Relaxed structures from a DFT study of atomic O adsorbed on Ru(0001) precovered with 1.9 (Cp) per nm²

They can include metastable forms and reference structures, such as a clean host or a free molecule. Learned potentials proposed many of the starting structures, and made any amorphous part.

A slab (C15H15ORu100), relaxed in rev-vdW-DF2 with the first 50 atoms held:
131
Lattice="13.5531 0 0 -6.7765 11.7373 0 0 0 22.5" pbc="T T F"
Ru 0 1.565 6
Ru 2.711 1.565 6
Ru 5.421 1.565 6
Ru 8.132 1.565 6
Ru 10.842 1.565 6
Ru -1.355 3.912 6
Ru 1.355 3.912 6
Ru 4.066 3.912 6
Ru 6.777 3.912 6
Ru 9.487 3.912 6
Ru -2.711 6.26 6
Ru 0 6.26 6
Ru 2.711 6.26 6
Ru 5.421 6.26 6
Ru 8.132 6.26 6
Ru -4.066 8.607 6
Ru -1.355 8.607 6
Ru 1.355 8.607 6
Ru 4.066 8.607 6
Ru 6.776 8.607 6
Ru -5.421 10.955 6
Ru -2.711 10.955 6
Ru 0 10.955 6
Ru 2.711 10.955 6
Ru 5.421 10.955 6
Ru 1.355 0.782 8.138
Ru 4.066 0.782 8.138
Ru 6.777 0.782 8.138
Ru 9.487 0.782 8.138
Ru 12.198 0.782 8.138
Ru 0 3.13 8.138
Ru 2.711 3.13 8.138
Ru 5.421 3.13 8.138
Ru 8.132 3.13 8.138
Ru 10.843 3.13 8.138
Ru -1.355 5.477 8.138
Ru 1.355 5.477 8.138
Ru 4.066 5.477 8.138
Ru 6.777 5.477 8.138
Ru 9.487 5.477 8.138
Ru -2.711 7.825 8.138
Ru 0 7.825 8.138
Ru 2.711 7.825 8.138
Ru 5.421 7.825 8.138
Ru 8.132 7.825 8.138
Ru -4.066 10.172 8.138
Ru -1.355 10.172 8.138
Ru 1.355 10.172 8.138
Ru 4.066 10.172 8.138
Ru 6.777 10.172 8.138
Ru 0.001 6.259 10.237
Ru 5.422 6.252 10.245
Ru 0.002 1.56 10.268
Ru 2.709 1.563 10.275
Ru 5.419 1.562 10.286
Ru 8.123 1.57 10.266
Ru 10.843 1.57 10.264
Ru -1.361 3.913 10.281
Ru 1.364 3.925 10.289
Ru 4.067 3.909 10.263
Ru 6.771 3.913 10.285
Ru 9.483 3.911 10.273
Ru -2.707 6.252 10.27
Ru 2.705 6.25 10.279
Ru 8.136 6.262 10.275
Ru -4.065 8.619 10.258
Ru -1.354 8.603 10.283
Ru 1.346 8.603 10.305
Ru 4.073 8.61 10.274
Ru 6.781 8.608 10.281
Ru -5.425 10.964 10.26
Ru -2.714 10.959 10.267
Ru -0.002 10.96 10.277
Ru 2.709 10.961 10.275
Ru 5.419 10.963 10.279
Ru 1.384 0.81 12.332
Ru 4.061 0.803 12.334
Ru 6.75 0.781 12.34
Ru 0.046 3.083 12.315
Ru 2.695 3.131 12.336
Ru 5.433 3.107 12.335
Ru 8.078 3.152 12.336
Ru 6.796 5.449 12.331
Ru 9.505 5.456 12.326
Ru 8.138 7.828 12.341
Ru -1.319 10.192 12.32
Ru 1.31 10.174 12.328
Ru 4.069 10.173 12.308
Ru 6.784 10.215 12.311
Ru 9.475 0.775 12.384
Ru 12.208 0.783 12.438
Ru 10.858 3.158 12.358
Ru 1.38 5.44 12.385
Ru -1.398 5.454 12.374
Ru 4.06 5.472 12.364
Ru -2.741 7.845 12.387
Ru 5.434 7.835 12.366
Ru -0.004 7.901 12.389
Ru 2.732 7.87 12.421
Ru -4.063 10.194 12.426
O -0.036 6.269 13.577
C 5.177 6.622 14.439
C 11.435 0.438 14.55
C 9.967 0.612 14.517
C 12.04 1.74 14.532
C 9.71 2.03 14.463
C 10.975 2.756 14.48
C 3.881 5.955 14.479
C 2.866 7.023 14.523
C -3.765 7.431 14.486
C 4.987 8.058 14.483
C 8.463 8.056 14.463
C 3.528 8.293 14.522
C -2.754 8.447 14.529
C -4.853 9.509 14.508
C -3.439 9.756 14.545
H 6.098 6.119 14.748
H 8.761 2.481 14.768
H -3.603 6.401 14.813
H -0.518 1.954 14.924
H 1.856 6.863 14.9
H -1.757 8.292 14.942
H 3.084 9.199 14.94
H -5.595 10.219 14.881
H 11.079 3.713 14.998
H 3.744 5.008 15.004
H 7.638 7.607 15.019
H 5.697 8.734 14.963
H -2.99 10.651 14.976
H 5.135 11.298 14.989
H 2.501 11.646 14.988

A slab (C15H15ORu100), relaxed in rev-vdW-DF2 with the first 50 atoms held:
131
Lattice="13.5531 0 0 -6.7765 11.7373 0 0 0 22.5" pbc="T T F"
Ru 0 1.565 6
Ru 2.711 1.565 6
Ru 5.421 1.565 6
Ru 8.132 1.565 6
Ru 10.842 1.565 6
Ru -1.355 3.912 6
Ru 1.355 3.912 6
Ru 4.066 3.912 6
Ru 6.777 3.912 6
Ru 9.487 3.912 6
Ru -2.711 6.26 6
Ru 0 6.26 6
Ru 2.711 6.26 6
Ru 5.421 6.26 6
Ru 8.132 6.26 6
Ru -4.066 8.607 6
Ru -1.355 8.607 6
Ru 1.355 8.607 6
Ru 4.066 8.607 6
Ru 6.776 8.607 6
Ru -5.421 10.955 6
Ru -2.711 10.955 6
Ru 0 10.955 6
Ru 2.711 10.955 6
Ru 5.421 10.955 6
Ru 1.355 0.782 8.138
Ru 4.066 0.782 8.138
Ru 6.777 0.782 8.138
Ru 9.487 0.782 8.138
Ru 12.198 0.782 8.138
Ru 0 3.13 8.138
Ru 2.711 3.13 8.138
Ru 5.421 3.13 8.138
Ru 8.132 3.13 8.138
Ru 10.843 3.13 8.138
Ru -1.355 5.477 8.138
Ru 1.355 5.477 8.138
Ru 4.066 5.477 8.138
Ru 6.777 5.477 8.138
Ru 9.487 5.477 8.138
Ru -2.711 7.825 8.138
Ru 0 7.825 8.138
Ru 2.711 7.825 8.138
Ru 5.421 7.825 8.138
Ru 8.132 7.825 8.138
Ru -4.066 10.172 8.138
Ru -1.355 10.172 8.138
Ru 1.355 10.172 8.138
Ru 4.066 10.172 8.138
Ru 6.777 10.172 8.138
Ru 9.492 3.908 10.242
Ru 4.061 8.605 10.248
Ru -0.001 1.567 10.279
Ru 2.704 1.56 10.276
Ru 5.427 1.569 10.281
Ru 8.131 1.564 10.271
Ru 10.84 1.565 10.28
Ru -1.348 3.919 10.281
Ru 1.358 3.911 10.253
Ru 4.06 3.908 10.266
Ru 6.777 3.913 10.261
Ru -2.711 6.266 10.28
Ru 0.008 6.262 10.256
Ru 2.702 6.264 10.284
Ru 5.423 6.264 10.289
Ru 8.128 6.257 10.279
Ru -4.066 8.61 10.281
Ru -1.363 8.615 10.259
Ru 1.356 8.598 10.285
Ru 6.772 8.606 10.287
Ru -5.409 10.964 10.255
Ru -2.711 10.954 10.273
Ru -0.013 10.956 10.27
Ru 2.715 10.951 10.293
Ru 5.407 10.955 10.283
Ru 9.508 0.741 12.336
Ru 4.113 0.798 12.322
Ru 6.78 0.757 12.333
Ru 12.144 0.81 12.337
Ru 0.012 3.122 12.322
Ru 2.736 3.138 12.322
Ru 5.39 3.129 12.324
Ru 10.87 3.103 12.329
Ru 4.06 5.41 12.316
Ru -1.346 5.472 12.339
Ru 8.128 7.817 12.316
Ru -2.704 7.867 12.321
Ru -1.339 10.194 12.332
Ru 1.296 10.223 12.324
Ru 6.804 10.188 12.344
Ru 1.374 0.803 12.373
Ru 8.125 3.122 12.355
Ru 1.38 5.479 12.433
Ru 6.754 5.502 12.444
Ru 9.486 5.481 12.363
Ru 0.015 7.842 12.401
Ru 2.699 7.818 12.367
Ru 5.461 7.806 12.378
Ru -4.054 10.165 12.443
Ru 4.046 10.246 12.405
O 4.083 8.62 13.586
C 9.175 4.118 14.428
C 1.617 0.429 14.511
C 7.871 3.481 14.48
C 6.876 4.566 14.535
C 0.403 5.102 14.518
C -0.992 5.567 14.463
C 9.02 5.562 14.483
C 7.565 5.825 14.537
C -0.933 7.029 14.464
C 0.442 7.458 14.53
C -4.951 9.819 14.546
C 7.165 10.142 14.486
C -6.485 11.586 14.46
C 1.278 6.238 14.557
C -4.206 11.044 14.561
H 12.936 0.392 14.736
H 10.091 3.596 14.726
H -1.77 7.659 14.782
H 0.677 4.114 14.891
H 5.873 4.422 14.936
H 6.392 9.515 14.935
H 1.824 1.386 14.992
H 7.714 2.521 14.975
H -1.777 5.032 15.001
H 2.276 6.222 14.995
H 9.739 6.201 15.001
H 7.145 6.735 14.967
H 0.756 8.394 14.993
H -4.574 8.879 14.952
H -3.2 11.145 14.966

A slab (C15H15ORu100), relaxed in rev-vdW-DF2 with the first 50 atoms held:
131
Lattice="13.5531 0 0 -6.7765 11.7373 0 0 0 22.5" pbc="T T F"
Ru 0 1.565 6
Ru 2.711 1.565 6
Ru 5.421 1.565 6
Ru 8.132 1.565 6
Ru 10.842 1.565 6
Ru -1.355 3.912 6
Ru 1.355 3.912 6
Ru 4.066 3.912 6
Ru 6.777 3.912 6
Ru 9.487 3.912 6
Ru -2.711 6.26 6
Ru 0 6.26 6
Ru 2.711 6.26 6
Ru 5.421 6.26 6
Ru 8.132 6.26 6
Ru -4.066 8.607 6
Ru -1.355 8.607 6
Ru 1.355 8.607 6
Ru 4.066 8.607 6
Ru 6.776 8.607 6
Ru -5.421 10.955 6
Ru -2.711 10.955 6
Ru 0 10.955 6
Ru 2.711 10.955 6
Ru 5.421 10.955 6
Ru 1.355 0.782 8.138
Ru 4.066 0.782 8.138
Ru 6.777 0.782 8.138
Ru 9.487 0.782 8.138
Ru 12.198 0.782 8.138
Ru 0 3.13 8.138
Ru 2.711 3.13 8.138
Ru 5.421 3.13 8.138
Ru 8.132 3.13 8.138
Ru 10.843 3.13 8.138
Ru -1.355 5.477 8.138
Ru 1.355 5.477 8.138
Ru 4.066 5.477 8.138
Ru 6.777 5.477 8.138
Ru 9.487 5.477 8.138
Ru -2.711 7.825 8.138
Ru 0 7.825 8.138
Ru 2.711 7.825 8.138
Ru 5.421 7.825 8.138
Ru 8.132 7.825 8.138
Ru -4.066 10.172 8.138
Ru -1.355 10.172 8.138
Ru 1.355 10.172 8.138
Ru 4.066 10.172 8.138
Ru 6.777 10.172 8.138
Ru 4.067 3.916 10.243
Ru 1.351 8.615 10.242
Ru 5.434 10.965 10.247
Ru 0.001 1.569 10.277
Ru 2.714 1.564 10.275
Ru 5.42 1.561 10.274
Ru 8.132 1.565 10.283
Ru 10.841 1.562 10.278
Ru -1.36 3.915 10.273
Ru 1.357 3.902 10.268
Ru 6.776 3.92 10.285
Ru 9.491 3.912 10.268
Ru -2.713 6.258 10.266
Ru 0.001 6.27 10.305
Ru 2.702 6.265 10.275
Ru 5.419 6.268 10.265
Ru 8.139 6.262 10.258
Ru -4.069 8.602 10.272
Ru -1.353 8.601 10.297
Ru 4.056 8.601 10.292
Ru 6.77 8.612 10.274
Ru -5.424 10.958 10.269
Ru -2.716 10.956 10.274
Ru 0.002 10.955 10.276
Ru 2.698 10.958 10.272
Ru 4.081 0.747 12.331
Ru 1.381 0.751 12.32
Ru 6.75 0.777 12.334
Ru -0.024 3.149 12.32
Ru 5.435 3.098 12.325
Ru 8.114 3.115 12.315
Ru 10.86 3.149 12.324
Ru -1.367 5.491 12.333
Ru 4.041 5.487 12.35
Ru -2.663 7.839 12.328
Ru 5.375 7.84 12.329
Ru -4.065 10.189 12.328
Ru -1.415 10.206 12.334
Ru 4.106 10.197 12.335
Ru 6.803 10.182 12.329
Ru 9.463 0.794 12.425
Ru 12.22 0.797 12.407
Ru 2.719 3.094 12.387
Ru 1.331 5.426 12.418
Ru 6.78 5.471 12.351
Ru 9.491 5.47 12.435
Ru -0.083 7.79 12.407
Ru 2.769 7.812 12.379
Ru 8.142 7.843 12.358
Ru 1.327 10.238 12.387
O 1.338 8.615 13.548
C 7.042 6.865 14.437
C 11.636 1.079 14.522
C 10.159 1.158 14.533
C 2.222 3.315 14.509
C 3.578 3.802 14.454
C 1.335 4.494 14.532
C 8.642 5.152 14.542
C 3.572 5.27 14.46
C 7.191 5.422 14.483
C 2.152 5.671 14.514
C 9.337 6.405 14.546
C 8.348 7.493 14.493
C 3.993 10.607 14.466
C 5.211 11.42 14.48
C 2.869 11.554 14.509
H 6.12 7.384 14.722
H 4.436 3.207 14.781
H 6.178 11.033 14.813
H 1.946 2.355 14.947
H 0.323 4.47 14.939
H -3.209 6.544 14.941
H 1.823 6.64 14.89
H 1.884 11.28 14.89
H 12.265 1.841 14.984
H 9.619 1.992 14.982
H 9.051 4.236 14.969
H 6.467 4.773 14.979
H 4.323 5.826 15.029
H 8.517 8.457 14.976
H 3.941 9.648 14.987

A slab (C15H15ORu100), relaxed in rev-vdW-DF2 with the first 50 atoms held:
131
Lattice="13.5531 0 0 -6.7765 11.7373 0 0 0 22.5" pbc="T T F"
Ru 0 1.565 6
Ru 2.711 1.565 6
Ru 5.421 1.565 6
Ru 8.132 1.565 6
Ru 10.842 1.565 6
Ru -1.355 3.912 6
Ru 1.355 3.912 6
Ru 4.066 3.912 6
Ru 6.777 3.912 6
Ru 9.487 3.912 6
Ru -2.711 6.26 6
Ru 0 6.26 6
Ru 2.711 6.26 6
Ru 5.421 6.26 6
Ru 8.132 6.26 6
Ru -4.066 8.607 6
Ru -1.355 8.607 6
Ru 1.355 8.607 6
Ru 4.066 8.607 6
Ru 6.776 8.607 6
Ru -5.421 10.955 6
Ru -2.711 10.955 6
Ru 0 10.955 6
Ru 2.711 10.955 6
Ru 5.421 10.955 6
Ru 1.355 0.782 8.138
Ru 4.066 0.782 8.138
Ru 6.777 0.782 8.138
Ru 9.487 0.782 8.138
Ru 12.198 0.782 8.138
Ru 0 3.13 8.138
Ru 2.711 3.13 8.138
Ru 5.421 3.13 8.138
Ru 8.132 3.13 8.138
Ru 10.843 3.13 8.138
Ru -1.355 5.477 8.138
Ru 1.355 5.477 8.138
Ru 4.066 5.477 8.138
Ru 6.777 5.477 8.138
Ru 9.487 5.477 8.138
Ru -2.711 7.825 8.138
Ru 0 7.825 8.138
Ru 2.711 7.825 8.138
Ru 5.421 7.825 8.138
Ru 8.132 7.825 8.138
Ru -4.066 10.172 8.138
Ru -1.355 10.172 8.138
Ru 1.355 10.172 8.138
Ru 4.066 10.172 8.138
Ru 6.777 10.172 8.138
Ru 0.007 10.952 10.247
Ru -0.004 1.562 10.263
Ru 2.697 1.567 10.256
Ru 5.431 1.568 10.273
Ru 8.13 1.569 10.29
Ru 10.854 1.566 10.257
Ru -1.362 3.909 10.274
Ru 1.36 3.909 10.283
Ru 4.069 3.913 10.284
Ru 6.776 3.918 10.279
Ru 9.489 3.911 10.263
Ru -2.717 6.256 10.274
Ru 0.002 6.252 10.277
Ru 2.707 6.256 10.253
Ru 5.412 6.268 10.291
Ru 8.126 6.266 10.255
Ru -4.067 8.604 10.277
Ru -1.356 8.614 10.294
Ru 1.365 8.613 10.285
Ru 4.064 8.609 10.258
Ru 6.779 8.616 10.276
Ru 2.711 10.936 10.3
Ru -5.421 10.958 10.28
Ru -2.705 10.954 10.29
Ru 5.426 10.959 10.26
Ru 4.038 0.792 12.339
Ru 9.552 0.79 12.311
Ru 12.202 0.78 12.32
Ru -0.022 3.133 12.315
Ru 5.448 3.142 12.333
Ru -1.319 5.489 12.32
Ru 1.331 5.484 12.325
Ru 4.059 5.467 12.326
Ru 6.749 5.486 12.329
Ru -0.012 7.756 12.329
Ru 8.153 7.844 12.329
Ru -2.694 7.856 12.335
Ru -4.07 10.117 12.328
Ru 6.79 10.195 12.331
Ru 1.342 0.778 12.442
Ru 6.774 0.83 12.383
Ru 2.697 3.145 12.376
Ru 8.118 3.1 12.363
Ru 10.851 3.121 12.442
Ru 9.492 5.494 12.374
Ru 2.694 7.82 12.429
Ru 5.44 7.816 12.35
Ru -1.418 10.122 12.402
Ru 1.361 10.16 12.371
Ru 4.049 10.181 12.404
O -0.027 10.967 13.588
C 2.262 0.443 14.544
C 3.691 0.794 14.476
C 3.757 2.243 14.46
C 2.422 2.794 14.521
C 9.961 2.781 14.545
C 8.531 3.132 14.493
C 10.732 3.992 14.546
C 8.463 4.584 14.454
C 9.8 5.136 14.502
C 3.704 7.389 14.519
C 5.099 7.849 14.482
C 5.052 9.305 14.478
C 3.679 9.745 14.53
C 1.493 1.651 14.569
C 2.834 8.529 14.555
H 4.654 2.806 14.737
H 7.571 5.144 14.752
H 5.898 9.925 14.788
H 4.471 0.177 14.928
H 3.42 6.398 14.881
H -4.865 11.222 14.926
H 0.487 1.726 14.979
H 10.319 1.835 14.952
H 7.772 2.53 14.997
H 2.195 3.751 14.992
H -1.817 4.075 14.962
H 10.027 6.092 14.977
H 5.901 7.303 14.983
H 1.837 8.517 14.995
H 3.373 10.671 15.017
